Crystal record: HfZr2N (Cmmm)

HfZr2N was built from HfTi2N (Cmmm; itself a constructed crystal) by replacing Ti by Zr.

VASP relaxed the cell in r2SCAN, with PBE PAW potentials (N, Zr_sv, Hf_pv), a 520 eV cutoff, Gaussian smearing of 0.1 eV. That geometry also served for the hybrid HSE06 (VASP) and RPA@r2SCAN (VASP). A copy was also relaxed with PBEsol (VASP).

Computing times, on virtual CPUs of a shared Intel Xeon server
Method | k-points | One run
r2SCAN (VASP) | 9×9×12 | not given
r2SCAN (GPAW) | 9×9×12 | 4.7 min on 8 CPUs
PBEsol (VASP) | 9×9×12 | not given
r2SCAN+rVV10 (VASP) | 9×9×12 | not given
mBEEF (VASP) | 9×9×12 | not given
HSE06 (VASP) | 8×8×10 | not given
RPA@r2SCAN (VASP) | n/a | not given
One run is the wall time to compute the 4-atom cell from scratch, at fixed geometry with those k-points, plus any analysis of its bands, orbitals and charges, which differs between methods. HSE06 (VASP) takes its exact exchange from every second k-point along each axis. The RPA's time for a cell covers about twenty starts of its program, on the primitive cell and several k-meshes, which count as one run.

The RPA's numerical error is about 5 meV per atom in a crystal with a clear gap and 15 in one without, or at times three times that, so it doesn't resolve smaller differences. The Fermi velocity is from interpolated bands, which at times puts it 10 to 20% too low. HSE06 tends to make a metal's bands too wide and its moments too large, so a GGA is often nearer to measurement. The density of states is a broadened average over interpolated bands, and can be 20% or more from the value at the Fermi level itself.

data_HfZr2N
_symmetry_space_group_name_H-M 'Cmmm'
_symmetry_Int_Tables_number 65
_cell_length_a 4.717
_cell_length_b 9.301
_cell_length_c 3.239
_cell_angle_alpha 90
_cell_angle_beta 90
_cell_angle_gamma 90
loop_
_atom_site_label
_atom_site_fract_x
_atom_site_fract_y
_atom_site_fract_z
N1 0 0.5 0
Zr1 0 0.3393 0.5
Hf1 0 0 0

Property | Method and value
Formation energy (eV/atom) | r2SCAN gives −1.056, PBEsol gives −1.038, RPA@r2SCAN gives −0.935
Volume per atom (Å³) | r2SCAN gives 17.76, PBEsol gives 17.30
Bulk modulus (GPa) | PBEsol gives 129
Density of states at E_F (states/eV per atom) | r2SCAN gives 0.48, HSE06 gives 0.37, PBEsol gives 0.50
Shear modulus (GPa) | PBEsol gives 60
Debye temperature from elasticity (K) | PBEsol gives 331
Highest phonon at Γ (cm⁻¹) | PBEsol gives 629
Mean Fermi velocity (10⁵ m/s) | r2SCAN gives 4.3, HSE06 gives 5.5, PBEsol gives 4.1

It has no band gap in r2SCAN, and the states at the Fermi level are mainly Zr d and Hf d. It has none in HSE06 either.

At 0 K, PBEsol finds no imaginary vibration at the zone centre, though the machine-learned potential SevenNet-l3i5 finds it unstable against strain.